Relaxed point defects in TiS2 (R-3m)

Each is one defect in a periodic cell, named by the atoms that it adds and removes. Nearby atoms may have rearranged, and its site needn't be the most stable one. Unless it was free, the lattice is the bulk crystal's, which may come from another functional.

One S vacancy (S31Ti16, charge +2), loosely relaxed in r2SCAN+rVV10:
47
Lattice="6.8204 -3.9377 -6.3035 0 7.8755 -6.3035 6.8204 3.9377 6.3035" pbc="T T T"
Ti 6.819 3.945 -12.491
S 6.822 -0.13 -7.777
S 3.312 5.976 -7.771
S 10.334 5.977 -7.774
S 5.156 2.98 -7.685
S 8.487 2.98 -7.686
S 6.822 5.851 -7.663
Ti 6.822 1.711 -6.525
Ti 4.902 5.045 -6.508
Ti 8.748 5.048 -6.512
S 5.186 1.029 -4.944
S 8.458 1.031 -4.946
S 3.49 3.962 -4.935
S 10.154 3.962 -4.936
S 5.116 6.805 -4.928
S 8.53 6.805 -4.93
S 6.821 -1.957 -4.835
S 1.716 6.873 -4.835
S 11.929 6.874 -4.836
S 6.823 3.939 -1.45
S 5.105 0.985 -1.385
S 8.54 0.986 -1.386
S 3.402 3.917 -1.398
S 10.243 3.918 -1.398
S 5.128 6.907 -1.4
S 8.516 6.906 -1.399
S 1.705 0.978 -1.338
S 11.942 0.978 -1.338
S 6.822 9.856 -1.346
Ti 6.817 0.003 -0.006
Ti 5.147 2.971 -0.017
Ti 8.499 2.971 -0.017
Ti 3.409 5.908 -0.047
Ti 6.823 5.879 -0.007
Ti 10.237 5.909 -0.042
Ti 3.397 0.06 0.096
Ti 10.238 0.059 0.091
Ti 1.759 2.913 0.077
Ti 11.885 2.914 0.076
Ti 5.168 8.84 0.06
Ti 8.474 8.84 0.06
S 6.822 1.954 1.411
S 5.104 4.926 1.398
S 8.538 4.926 1.4
S 6.821 7.852 1.447
S 3.433 1.983 1.465
S 10.21 1.981 1.464

One S vacancy (S31Ti16, charge +2), relaxed in HSE06:
47
Lattice="6.8204 -3.9377 -6.3035 0 7.8755 -6.3035 6.8204 3.9377 6.3035" pbc="T T T"
Ti 6.818 3.946 -12.487
S 6.822 -0.156 -7.769
S 3.289 5.99 -7.763
S 10.356 5.991 -7.766
S 5.163 2.987 -7.659
S 8.48 2.987 -7.66
S 6.822 5.839 -7.635
Ti 6.823 1.678 -6.53
Ti 4.869 5.062 -6.508
Ti 8.776 5.063 -6.51
S 5.185 1.013 -4.964
S 8.459 1.014 -4.965
S 10.169 3.966 -4.95
S 3.474 3.966 -4.948
S 5.103 6.812 -4.946
S 8.544 6.812 -4.948
S 6.821 -1.957 -4.849
S 1.715 6.874 -4.848
S 11.93 6.874 -4.848
S 5.1 0.986 -1.372
S 8.545 0.987 -1.372
S 3.4 3.916 -1.384
S 6.822 3.939 -1.431
S 10.244 3.917 -1.383
S 5.13 6.914 -1.385
S 8.515 6.913 -1.384
S 1.699 0.976 -1.331
S 11.946 0.976 -1.331
S 6.822 9.862 -1.338
Ti 6.818 0 -0.008
Ti 5.147 2.97 -0.018
Ti 8.498 2.97 -0.018
Ti 3.408 5.908 -0.043
Ti 6.823 5.877 -0.011
Ti 10.238 5.909 -0.04
Ti 3.391 0.073 0.093
Ti 10.246 0.073 0.09
Ti 1.767 2.9 0.075
Ti 11.878 2.901 0.075
Ti 5.182 8.842 0.062
Ti 8.461 8.842 0.062
S 6.821 1.955 1.393
S 5.106 4.922 1.382
S 8.537 4.922 1.383
S 6.822 7.843 1.442
S 3.438 1.984 1.459
S 10.204 1.984 1.458

One S vacancy (S31Ti16, charge +1, atomic moments summing to 0.8 μB), relaxed in HSE06:
47
Lattice="6.8204 -3.9377 -6.3035 0 7.8755 -6.3035 6.8204 3.9377 6.3035" pbc="T T T"
Ti 6.819 3.969 -12.492
S 6.819 -0.143 -7.78
S 3.286 5.988 -7.769
S 10.35 5.988 -7.77
S 5.16 2.992 -7.657
S 8.475 2.991 -7.659
S 6.817 5.841 -7.63
Ti 6.819 1.68 -6.538
Ti 4.859 5.068 -6.509
Ti 8.775 5.067 -6.512
S 5.179 1.018 -4.968
S 8.457 1.019 -4.97
S 3.469 3.966 -4.955
S 10.166 3.966 -4.958
S 6.818 -1.965 -4.855
S 5.099 6.811 -4.944
S 8.537 6.81 -4.946
S 1.708 6.877 -4.858
S 11.928 6.876 -4.859
S 5.101 0.983 -1.38
S 8.534 0.983 -1.38
S 3.404 3.93 -1.402
S 10.232 3.931 -1.401
S 6.819 3.953 -1.446
S 5.124 6.916 -1.394
S 8.513 6.916 -1.392
S 1.7 0.974 -1.348
S 11.936 0.974 -1.347
S 6.818 9.861 -1.347
Ti 3.413 5.894 -0.058
Ti 10.227 5.895 -0.055
Ti 6.818 0.013 -0.004
Ti 5.148 2.966 -0.014
Ti 8.487 2.965 -0.013
Ti 6.82 5.864 -0.028
Ti 3.39 0.086 0.088
Ti 10.246 0.085 0.088
Ti 1.771 2.905 0.054
Ti 11.863 2.906 0.053
Ti 5.182 8.847 0.055
Ti 8.453 8.847 0.056
S 6.818 1.939 1.403
S 5.104 4.933 1.38
S 8.53 4.932 1.381
S 6.817 7.849 1.433
S 3.435 1.972 1.456
S 10.202 1.971 1.456

As in place of one Ti atom (AsS32Ti15, charge +1), loosely relaxed in r2SCAN+rVV10:
48
Lattice="6.8204 -3.9377 -6.3035 0 7.8755 -6.3035 6.8204 3.9377 6.3035" pbc="T T T"
S 6.825 0.019 -7.735
S 5.105 2.958 -7.725
S 8.543 2.957 -7.726
S 3.414 5.908 -7.697
S 6.82 5.919 -7.724
S 10.226 5.907 -7.707
Ti 6.818 1.973 -6.352
As 6.821 -3.933 -6.299
Ti 3.412 1.97 -6.305
Ti 10.229 1.973 -6.304
Ti 1.751 4.888 -6.262
Ti 5.139 4.924 -6.335
Ti 8.523 4.921 -6.339
Ti 11.908 4.884 -6.274
S 6.822 -2.009 -4.956
S 5.129 0.967 -4.909
S 8.519 0.969 -4.906
S 3.423 3.928 -4.88
S 6.822 3.928 -4.926
S 10.219 3.933 -4.884
S 1.672 6.919 -4.911
S 5.119 6.888 -4.895
S 8.534 6.887 -4.896
S 11.972 6.917 -4.918
S 1.672 0.964 -1.39
S 5.115 0.995 -1.411
S 8.527 0.996 -1.416
S 11.974 0.963 -1.397
S 3.425 3.951 -1.422
S 6.822 3.953 -1.381
S 10.221 3.953 -1.428
S 5.13 6.912 -1.4
S 8.521 6.914 -1.397
S 6.821 9.896 -1.348
Ti 3.47 0.008 0.001
Ti 6.824 0.003 -0.002
Ti 10.173 0.005 -0.008
Ti 1.739 2.996 -0.036
Ti 5.127 2.96 0.033
Ti 8.511 2.958 0.028
Ti 11.897 2.993 -0.047
Ti 6.825 5.909 0.047
S 3.417 1.977 1.399
S 6.825 1.964 1.419
S 10.232 1.976 1.391
S 5.103 4.926 1.418
S 8.543 4.924 1.419
S 6.817 7.862 1.428

As in place of one Ti atom (AsS32Ti15, charge -1), loosely relaxed in r2SCAN+rVV10:
48
Lattice="6.8204 -3.9377 -6.3035 0 7.8755 -6.3035 6.8204 3.9377 6.3035" pbc="T T T"
S 6.801 -0.016 -7.713
S 5.11 2.946 -7.718
S 8.515 2.945 -7.719
S 3.413 5.894 -7.712
S 6.805 5.899 -7.713
S 10.195 5.895 -7.711
Ti 6.782 1.942 -6.312
Ti 10.191 1.958 -6.321
Ti 1.716 4.935 -6.29
Ti 5.118 4.905 -6.304
Ti 8.524 4.903 -6.305
Ti 11.93 4.941 -6.284
Ti 3.444 7.869 -6.309
Ti 6.802 7.866 -6.315
Ti 10.177 7.867 -6.309
S 6.804 -1.923 -4.893
S 5.103 0.981 -4.913
S 8.52 0.982 -4.906
S 3.398 3.911 -4.908
S 6.801 3.911 -4.906
S 10.202 3.91 -4.906
S 1.744 6.886 -4.917
S 5.117 6.863 -4.893
S 8.499 6.866 -4.901
S 11.875 6.887 -4.91
S 1.744 0.977 -1.399
S 5.114 0.997 -1.421
S 8.503 0.995 -1.413
S 11.875 0.975 -1.404
S 3.391 3.941 -1.406
S 6.8 3.947 -1.408
S 10.207 3.941 -1.408
S 5.104 6.889 -1.402
S 8.518 6.89 -1.41
S 6.803 9.789 -1.416
Ti 1.704 2.931 0.017
Ti 11.943 2.923 0.011
Ti 5.117 2.957 0
Ti 8.524 2.958 0.002
Ti 6.783 5.921 -0.019
Ti 10.191 5.892 -0.024
S 3.417 1.965 1.409
S 6.804 1.961 1.4
S 10.192 1.965 1.406
S 5.108 4.917 1.394
S 8.518 4.919 1.396
S 6.801 7.872 1.409
As 6.808 3.915 6.261

As in place of one Ti atom (AsS32Ti15, atomic moments summing to 0.7 μB), loosely relaxed in r2SCAN+rVV10:
48
Lattice="6.8204 -3.9377 -6.3035 0 7.8755 -6.3035 6.8204 3.9377 6.3035" pbc="T T T"
S 6.824 0.01 -7.732
S 5.11 2.957 -7.719
S 8.539 2.957 -7.72
S 3.424 5.904 -7.705
S 6.821 5.913 -7.716
S 10.218 5.904 -7.707
As 6.822 -3.934 -6.3
Ti 3.409 1.971 -6.304
Ti 6.818 1.965 -6.335
Ti 10.229 1.972 -6.305
Ti 1.738 4.914 -6.279
Ti 5.134 4.92 -6.318
Ti 8.528 4.918 -6.319
Ti 11.926 4.913 -6.282
S 6.822 -1.961 -4.929
S 5.124 0.977 -4.911
S 8.522 0.978 -4.91
S 3.421 3.926 -4.889
S 6.821 3.922 -4.914
S 10.221 3.927 -4.892
S 1.715 6.911 -4.91
S 5.124 6.88 -4.894
S 8.524 6.879 -4.896
S 11.931 6.911 -4.912
S 1.715 0.972 -1.394
S 5.122 1.004 -1.41
S 8.521 1.004 -1.411
S 11.931 0.971 -1.396
S 3.423 3.957 -1.417
S 6.822 3.96 -1.394
S 10.222 3.957 -1.419
S 5.126 6.904 -1.396
S 8.523 6.904 -1.396
S 6.822 9.846 -1.377
Ti 3.46 0.004 -0.001
Ti 6.821 0.002 -0.001
Ti 10.184 0.003 -0.003
Ti 1.727 2.969 -0.028
Ti 5.125 2.966 0.013
Ti 8.516 2.964 0.01
Ti 11.913 2.968 -0.033
Ti 6.82 5.916 0.029
S 3.426 1.979 1.398
S 6.824 1.97 1.409
S 10.22 1.979 1.395
S 5.109 4.926 1.415
S 8.537 4.926 1.415
S 6.82 7.872 1.423

As in place of one Ti atom (AsS32Ti15, charge +1), relaxed in HSE06:
48
Lattice="6.8204 -3.9377 -6.3035 0 7.8755 -6.3035 6.8204 3.9377 6.3035" pbc="T T T"
S 6.824 0.026 -7.717
S 5.105 2.96 -7.711
S 8.543 2.958 -7.711
S 3.421 5.906 -7.687
S 6.821 5.921 -7.708
S 10.222 5.905 -7.692
As 6.822 -3.935 -6.301
Ti 3.411 1.972 -6.305
Ti 6.818 1.98 -6.344
Ti 10.23 1.972 -6.305
Ti 1.758 4.874 -6.272
Ti 5.138 4.92 -6.329
Ti 8.522 4.919 -6.332
Ti 11.903 4.87 -6.278
S 6.822 -2.018 -4.978
S 5.126 0.974 -4.916
S 8.52 0.976 -4.915
S 3.426 3.926 -4.889
S 6.822 3.929 -4.93
S 10.217 3.929 -4.892
S 1.672 6.918 -4.941
S 5.123 6.883 -4.901
S 8.527 6.882 -4.903
S 11.973 6.918 -4.945
S 1.672 0.965 -1.361
S 5.12 1 -1.404
S 8.522 1.001 -1.408
S 11.974 0.964 -1.365
S 3.428 3.956 -1.415
S 6.823 3.954 -1.377
S 10.218 3.957 -1.418
S 5.128 6.906 -1.393
S 8.522 6.908 -1.391
S 6.823 9.902 -1.328
Ti 3.486 0.005 0
Ti 6.822 0.003 -0.001
Ti 10.157 0.004 -0.006
Ti 1.747 3.01 -0.032
Ti 5.128 2.964 0.025
Ti 8.511 2.962 0.023
Ti 11.891 3.008 -0.037
Ti 6.823 5.904 0.038
S 3.423 1.977 1.384
S 6.824 1.962 1.402
S 10.224 1.977 1.38
S 5.103 4.924 1.404
S 8.542 4.923 1.404
S 6.82 7.857 1.409

As in place of one Ti atom (AsS32Ti15, atomic moments summing to 0.7 μB), relaxed in HSE06:
48
Lattice="6.8204 -3.9377 -6.3035 0 7.8755 -6.3035 6.8204 3.9377 6.3035" pbc="T T T"
S 6.823 0.013 -7.711
S 5.112 2.958 -7.705
S 8.537 2.958 -7.705
S 3.429 5.904 -7.696
S 6.821 5.916 -7.704
S 10.214 5.905 -7.696
As 6.822 -3.935 -6.301
Ti 3.409 1.972 -6.304
Ti 6.818 1.969 -6.327
Ti 10.228 1.972 -6.305
Ti 1.742 4.907 -6.288
Ti 5.134 4.92 -6.315
Ti 8.526 4.919 -6.315
Ti 11.92 4.906 -6.289
S 6.822 -1.964 -4.949
S 5.123 0.983 -4.918
S 8.523 0.983 -4.918
S 3.423 3.924 -4.901
S 6.821 3.923 -4.921
S 10.219 3.925 -4.901
S 1.719 6.91 -4.939
S 5.13 6.875 -4.9
S 8.518 6.875 -4.9
S 11.927 6.91 -4.939
S 1.719 0.973 -1.367
S 5.129 1.008 -1.406
S 8.515 1.008 -1.406
S 11.927 0.972 -1.367
S 3.425 3.959 -1.406
S 6.822 3.959 -1.387
S 10.22 3.959 -1.407
S 5.125 6.899 -1.389
S 8.526 6.9 -1.389
S 6.822 9.848 -1.358
Ti 3.473 0.004 -0.002
Ti 6.821 0.003 -0.001
Ti 10.17 0.003 -0.002
Ti 1.732 2.976 -0.021
Ti 5.126 2.964 0.009
Ti 8.517 2.963 0.008
Ti 11.909 2.975 -0.022
Ti 6.82 5.913 0.021
S 3.43 1.978 1.388
S 6.823 1.967 1.396
S 10.215 1.978 1.387
S 5.11 4.925 1.399
S 8.536 4.924 1.399
S 6.821 7.87 1.403

As in place of one Ti atom (AsS32Ti15, charge -1), relaxed in HSE06:
48
Lattice="6.8204 -3.9377 -6.3035 0 7.8755 -6.3035 6.8204 3.9377 6.3035" pbc="T T T"
S 6.801 -0.011 -7.7
S 5.109 2.947 -7.706
S 8.516 2.947 -7.709
S 3.418 5.894 -7.705
S 6.804 5.901 -7.703
S 10.191 5.896 -7.704
Ti 5.121 -1.011 -6.291
Ti 6.781 1.947 -6.31
Ti 10.19 1.957 -6.322
Ti 1.721 4.934 -6.295
Ti 5.12 4.904 -6.305
Ti 8.524 4.903 -6.306
Ti 11.927 4.938 -6.291
Ti 3.447 7.868 -6.309
Ti 6.802 7.869 -6.312
Ti 10.166 7.867 -6.308
S 6.804 -1.912 -4.91
S 5.107 0.988 -4.923
S 8.52 0.987 -4.919
S 3.403 3.907 -4.919
S 6.801 3.911 -4.916
S 10.197 3.906 -4.919
S 1.76 6.881 -4.938
S 5.124 6.858 -4.904
S 8.492 6.858 -4.907
S 11.859 6.882 -4.934
S 1.756 0.98 -1.376
S 5.121 1.003 -1.411
S 8.495 1.003 -1.407
S 11.861 0.98 -1.378
S 3.396 3.945 -1.395
S 6.8 3.948 -1.397
S 10.202 3.947 -1.395
S 5.108 6.884 -1.392
S 8.518 6.884 -1.396
S 6.804 9.779 -1.398
Ti 1.706 2.93 0.014
Ti 5.119 2.958 -0.002
Ti 8.527 2.959 -0.001
Ti 6.781 5.916 -0.016
Ti 10.189 5.893 -0.017
S 3.42 1.964 1.398
S 6.804 1.961 1.389
S 10.188 1.964 1.398
S 5.107 4.915 1.385
S 8.518 4.916 1.388
S 6.801 7.868 1.393
As 6.805 3.913 6.265

One interstitial S atom (S33Ti16), loosely relaxed in r2SCAN+rVV10:
49
Lattice="6.8204 -3.9377 -6.3035 0 7.8755 -6.3035 6.8204 3.9377 6.3035" pbc="T T T"
S 8.575 3.002 -7.796
S 10.295 5.909 -7.832
S 6.817 5.962 -7.795
S 3.418 5.956 -7.738
S 6.757 0.066 -7.587
S 5.073 2.93 -7.608
Ti 6.965 2.129 -6.377
Ti 5.1 4.981 -6.382
Ti 8.589 5.018 -6.414
Ti 8.477 -0.928 -6.252
Ti 0.074 7.835 -6.334
Ti 3.576 1.898 -5.88
S 10.266 3.991 -4.971
S 6.929 4.113 -4.997
S 8.535 6.902 -4.977
S 11.934 6.885 -4.967
S 6.832 -1.985 -4.908
S 8.592 1.048 -4.929
S 3.395 4.108 -4.851
S 1.69 6.919 -4.906
S 5.138 6.932 -4.934
S 5.54 1.92 -4.357
S 4.475 0.208 -4.333
S 8.505 1.029 -1.489
S 11.929 0.984 -1.466
S 5.156 6.902 -1.466
S 6.863 9.877 -1.459
S 1.71 1.041 -1.4
S 5.077 1.043 -1.351
S 3.414 3.954 -1.41
S 6.83 3.96 -1.441
S 10.288 4.051 -1.264
S 8.65 6.862 -1.322
Ti 6.814 0.027 -0.08
Ti 10.227 -0.01 -0.106
Ti 8.452 2.972 -0.056
Ti 3.488 5.942 -0.059
Ti 6.887 5.962 -0.053
Ti 5.131 8.892 -0.065
Ti 3.41 0.04 0.026
Ti 11.889 2.801 -0.034
Ti 5.076 3.013 0.034
Ti 8.545 8.826 -0.043
S 10.14 1.803 1.344
S 3.421 1.998 1.424
S 6.829 1.967 1.374
S 5.105 4.968 1.389
S 6.838 7.893 1.371
S 8.38 4.893 1.452

One interstitial S atom (S33Ti16, charge +2), loosely relaxed in r2SCAN+rVV10:
49
Lattice="6.8204 -3.9377 -6.3035 0 7.8755 -6.3035 6.8204 3.9377 6.3035" pbc="T T T"
S 3.348 5.895 -7.774
S 6.785 5.87 -7.791
S 10.265 5.885 -7.823
S 6.823 -0.04 -7.744
S 8.477 2.908 -7.747
S 5.136 2.942 -7.647
Ti 8.552 4.946 -6.491
Ti 4.985 4.976 -6.392
Ti 8.468 -1.041 -6.319
Ti 6.875 1.811 -6.343
Ti 3.457 1.957 -6.244
S 10.196 3.936 -4.979
S 5.096 6.899 -4.985
S 8.507 6.886 -5.045
S 11.898 6.867 -4.952
S 6.819 -2.022 -4.917
S 5.133 0.923 -4.893
S 8.517 0.939 -4.917
S 3.421 3.95 -4.895
S 6.806 3.95 -4.922
S 1.681 6.889 -4.922
S 7.424 4.91 -3.199
S 1.66 0.971 -1.454
S 5.041 0.983 -1.487
S 8.542 0.994 -1.489
S 11.945 0.982 -1.474
S 3.384 3.916 -1.451
S 6.851 3.936 -1.46
S 10.258 3.939 -1.403
S 5.132 6.861 -1.413
S 8.534 6.881 -1.352
S 6.829 9.807 -1.443
Ti 3.373 -0.04 -0.077
Ti 6.81 0.012 -0.146
Ti 10.274 -0.032 -0.121
Ti 6.816 11.771 -0.051
Ti 4.929 2.879 -0.024
Ti 8.631 2.885 0.004
Ti 11.927 2.903 -0.006
Ti 3.44 5.905 -0.049
Ti 5.091 8.834 -0.036
Ti 8.468 8.848 0.027
Ti 6.849 5.931 0.091
S 6.801 1.99 1.249
S 3.377 1.927 1.388
S 10.251 1.899 1.381
S 5.086 4.866 1.353
S 8.509 4.862 1.409
S 6.794 7.881 1.43

One interstitial S atom (S33Ti16, charge +1, atomic moments summing to 0.7 μB), loosely relaxed in r2SCAN+rVV10:
49
Lattice="6.8204 -3.9377 -6.3035 0 7.8755 -6.3035 6.8204 3.9377 6.3035" pbc="T T T"
S 8.589 3 -7.822
S 10.317 5.896 -7.839
S 6.813 5.975 -7.801
S 3.416 5.962 -7.719
S 6.762 0.068 -7.606
S 5.061 2.951 -7.633
Ti 8.576 5.032 -6.463
Ti 6.993 2.148 -6.43
Ti 5.109 4.988 -6.369
Ti 8.46 -0.939 -6.26
Ti 0.065 7.85 -6.311
Ti 3.421 7.914 -6.24
Ti 3.562 1.915 -5.986
S 10.26 3.99 -4.967
S 6.954 4.107 -5.011
S 8.543 6.889 -4.989
S 11.923 6.88 -4.964
S 6.816 -1.986 -4.903
S 8.511 1.075 -4.924
S 1.688 6.904 -4.888
S 5.144 6.927 -4.912
S 3.425 4.066 -4.841
S 5.465 1.97 -4.362
S 4.562 0.197 -4.331
S 8.497 1.014 -1.496
S 11.945 0.96 -1.488
S 1.704 1.038 -1.382
S 3.413 3.954 -1.387
S 6.815 3.976 -1.421
S 5.163 6.887 -1.44
S 6.877 9.867 -1.442
S 5.067 1.043 -1.336
S 10.279 4.031 -1.314
S 8.622 6.867 -1.32
Ti 6.82 0.044 -0.06
Ti 10.237 -0.017 -0.104
Ti 11.862 2.806 -0.104
Ti 8.428 2.955 -0.083
Ti 5.12 8.874 -0.056
Ti 5.057 3.007 0.045
Ti 3.506 5.949 -0.025
Ti 6.901 5.963 0.021
Ti 8.531 8.84 -0.044
S 10.16 1.818 1.318
S 3.407 2.005 1.445
S 6.841 1.967 1.388
S 5.095 4.969 1.419
S 6.852 7.899 1.405
S 8.457 4.866 1.452

One interstitial S atom (S33Ti16, charge +2), relaxed in HSE06:
49
Lattice="6.8204 -3.9377 -6.3035 0 7.8755 -6.3035 6.8204 3.9377 6.3035" pbc="T T T"
S 3.35 5.902 -7.761
S 6.786 5.863 -7.751
S 10.261 5.886 -7.803
S 6.825 -0.034 -7.737
S 8.476 2.918 -7.718
S 5.148 2.954 -7.62
Ti 8.563 4.954 -6.465
Ti 4.974 4.982 -6.376
Ti 6.878 1.799 -6.333
Ti 3.454 1.964 -6.257
S 10.198 3.933 -4.982
S 5.09 6.901 -4.991
S 8.509 6.885 -5.039
S 11.901 6.863 -4.96
S 6.818 -2.024 -4.93
S 5.13 0.917 -4.912
S 8.522 0.926 -4.929
S 3.408 3.949 -4.909
S 6.799 3.956 -4.911
S 1.677 6.887 -4.933
S 7.416 4.889 -3.197
S 5.037 0.978 -1.47
S 8.547 0.985 -1.472
S 11.942 0.98 -1.461
S 6.86 3.935 -1.467
S 1.658 0.968 -1.45
S 3.377 3.919 -1.445
S 10.259 3.943 -1.401
S 5.132 6.866 -1.404
S 8.533 6.888 -1.355
S 6.824 9.812 -1.431
Ti 3.371 -0.04 -0.072
Ti 6.816 0.01 -0.13
Ti 10.275 -0.034 -0.106
Ti 1.648 2.888 -0.024
Ti 4.914 2.875 -0.036
Ti 8.647 2.878 -0.011
Ti 11.925 2.903 -0.013
Ti 3.439 5.905 -0.046
Ti 5.089 8.837 -0.037
Ti 8.468 8.854 0.015
Ti 6.815 11.772 -0.049
Ti 6.852 5.946 0.072
S 6.801 2.006 1.215
S 5.097 4.861 1.325
S 3.376 1.926 1.378
S 10.256 1.898 1.372
S 8.508 4.86 1.373
S 6.796 7.877 1.408

One interstitial S atom (S33Ti16, charge +1, atomic moments summing to 0.7 μB), relaxed in HSE06:
49
Lattice="6.8204 -3.9377 -6.3035 0 7.8755 -6.3035 6.8204 3.9377 6.3035" pbc="T T T"
S 8.593 3.007 -7.802
S 10.313 5.9 -7.826
S 6.814 5.983 -7.782
S 3.421 5.96 -7.703
S 6.756 0.075 -7.592
S 5.068 2.951 -7.63
Ti 7.001 2.156 -6.425
Ti 5.112 4.99 -6.368
Ti 8.567 5.041 -6.448
Ti 8.455 -0.934 -6.26
Ti 0.071 7.844 -6.312
Ti 3.555 1.929 -6.028
S 10.26 3.99 -4.977
S 6.953 4.103 -5.019
S 8.54 6.895 -4.993
S 11.923 6.884 -4.977
S 6.8 -1.986 -4.919
S 8.508 1.075 -4.932
S 3.444 4.051 -4.855
S 1.692 6.901 -4.895
S 5.142 6.922 -4.924
S 5.437 1.964 -4.384
S 4.54 0.215 -4.349
S 8.492 1.015 -1.475
S 11.946 0.952 -1.476
S 1.707 1.039 -1.371
S 3.415 3.957 -1.37
S 6.82 3.976 -1.4
S 5.161 6.89 -1.422
S 6.881 9.864 -1.424
S 5.068 1.045 -1.347
S 10.277 4.029 -1.314
S 8.631 6.868 -1.301
Ti 6.815 0.048 -0.055
Ti 10.226 -0.029 -0.104
Ti 11.858 2.789 -0.114
Ti 8.441 2.953 -0.076
Ti 5.059 3.001 0.044
Ti 3.515 5.945 -0.015
Ti 6.902 5.958 0.018
Ti 8.53 8.843 -0.031
Ti 5.116 8.878 -0.042
Ti 3.42 0.037 0.053
S 10.174 1.818 1.304
S 3.403 2.001 1.429
S 6.845 1.969 1.379
S 8.473 4.869 1.435
S 5.101 4.961 1.411
S 6.853 7.897 1.389

One interstitial S atom (S33Ti16), relaxed in HSE06:
49
Lattice="6.8204 -3.9377 -6.3035 0 7.8755 -6.3035 6.8204 3.9377 6.3035" pbc="T T T"
S 8.58 3.009 -7.776
S 10.292 5.912 -7.825
S 6.813 5.966 -7.777
S 3.424 5.954 -7.725
S 6.753 0.075 -7.57
S 5.068 2.925 -7.585
Ti 6.973 2.138 -6.37
Ti 5.098 4.977 -6.374
Ti 8.583 5.022 -6.413
Ti 8.478 -0.928 -6.263
Ti 0.079 7.832 -6.33
Ti 3.572 1.898 -5.875
S 10.265 3.987 -4.986
S 6.93 4.111 -5.001
S 8.532 6.903 -4.991
S 11.932 6.885 -4.983
S 6.835 -1.99 -4.922
S 8.593 1.046 -4.936
S 3.398 4.106 -4.855
S 1.695 6.915 -4.916
S 5.138 6.929 -4.944
S 4.462 0.22 -4.358
S 5.518 1.926 -4.384
S 8.499 1.029 -1.474
S 11.928 0.978 -1.45
S 5.153 6.905 -1.453
S 1.713 1.04 -1.391
S 5.077 1.043 -1.366
S 3.417 3.954 -1.401
S 6.831 3.962 -1.425
S 6.862 9.878 -1.445
S 8.656 6.863 -1.301
S 10.29 4.055 -1.247
Ti 6.81 0.032 -0.077
Ti 10.222 -0.012 -0.107
Ti 8.457 2.97 -0.06
Ti 3.493 5.938 -0.054
Ti 6.893 5.964 -0.052
Ti 5.128 8.893 -0.065
Ti 3.415 0.038 0.02
Ti 11.89 2.797 -0.034
Ti 5.077 3.007 0.027
Ti 8.548 8.823 -0.04
S 10.146 1.806 1.331
S 3.421 1.994 1.408
S 6.832 1.967 1.363
S 8.382 4.887 1.444
S 5.109 4.961 1.377
S 6.836 7.894 1.354

One Ti vacancy (S32Ti15, charge -4), relaxed in r2SCAN+rVV10:
47
Lattice="6.8204 -3.9377 -6.3035 0 7.8755 -6.3035 6.8204 3.9377 6.3035" pbc="T T T"
S 6.819 0.001 -7.726
S 5.127 2.958 -7.693
S 8.524 2.956 -7.695
S 3.413 5.907 -7.712
S 6.82 5.899 -7.692
S 10.229 5.908 -7.713
Ti 6.803 1.94 -6.255
Ti 10.212 1.964 -6.309
Ti 5.09 4.932 -6.273
Ti 8.57 4.929 -6.276
Ti 1.638 5.056 -6.285
Ti 10.366 7.873 -6.305
S 6.823 -1.908 -4.9
S 5.114 0.974 -4.922
S 8.535 0.974 -4.92
S 3.414 3.925 -4.911
S 6.819 3.926 -4.899
S 10.223 3.922 -4.913
S 1.766 6.87 -4.879
S 5.124 6.89 -4.912
S 8.522 6.888 -4.913
S 11.881 6.869 -4.879
S 1.765 1.006 -1.435
S 5.123 0.987 -1.402
S 8.522 0.988 -1.399
S 11.879 1.006 -1.435
S 6.82 3.949 -1.417
S 3.415 3.952 -1.405
S 10.224 3.953 -1.401
S 5.115 6.902 -1.392
S 8.535 6.902 -1.394
S 6.824 9.784 -1.412
Ti 6.806 5.935 -0.062
Ti 3.28 0.001 -0.007
Ti 6.822 -0.001 -0.006
Ti 1.629 2.824 -0.027
Ti 12.019 2.82 -0.025
Ti 5.088 2.949 -0.041
Ti 8.563 2.946 -0.037
Ti 10.213 5.909 -0.006
Ti 5.203 8.992 0.009
S 3.414 1.97 1.392
S 6.821 1.977 1.377
S 10.23 1.969 1.398
S 5.127 4.919 1.379
S 8.523 4.92 1.382
S 6.818 7.876 1.409

One Ti vacancy (S32Ti15, charge -2), relaxed in r2SCAN+rVV10:
47
Lattice="6.8204 -3.9377 -6.3035 0 7.8755 -6.3035 6.8204 3.9377 6.3035" pbc="T T T"
S 3.53 5.921 -7.796
S 5.111 2.918 -7.7
S 8.491 2.943 -7.745
S 6.856 5.911 -7.698
S 10.222 5.929 -7.736
S 6.918 -0.091 -7.614
Ti 11.917 5.021 -6.362
Ti 6.889 1.943 -6.269
Ti 5.019 4.88 -6.311
Ti 8.472 4.911 -6.304
Ti 3.508 1.928 -6.248
Ti 8.39 -1.011 -5.991
S 1.495 7.259 -5.473
S 3.363 4 -4.951
S 6.846 3.92 -4.899
S 10.265 3.914 -4.948
S 5.139 6.841 -4.864
S 11.872 6.815 -4.925
S 8.515 6.866 -4.894
S 5.104 1.019 -4.849
S 8.53 1.056 -4.841
S 6.773 -1.807 -4.682
S 6.773 9.681 -1.629
S 8.529 6.819 -1.467
S 5.103 6.857 -1.459
S 5.14 1.035 -1.444
S 8.515 1.01 -1.415
S 11.872 1.06 -1.387
S 3.364 3.876 -1.359
S 6.846 3.956 -1.409
S 10.266 3.962 -1.36
S 1.496 0.617 -0.838
Ti 8.39 8.889 -0.32
Ti 3.507 5.95 -0.058
Ti 3.656 0.001 -0.003
Ti 6.943 0.001 -0.002
Ti 10.358 -0.001 -0.003
Ti 5.019 2.997 0.001
Ti 8.473 2.964 -0.005
Ti 6.888 5.933 -0.039
Ti 11.919 2.855 0.05
S 6.918 7.969 1.302
S 10.223 1.947 1.426
S 6.856 1.965 1.389
S 8.491 4.933 1.437
S 5.11 4.957 1.392
S 3.528 1.955 1.486
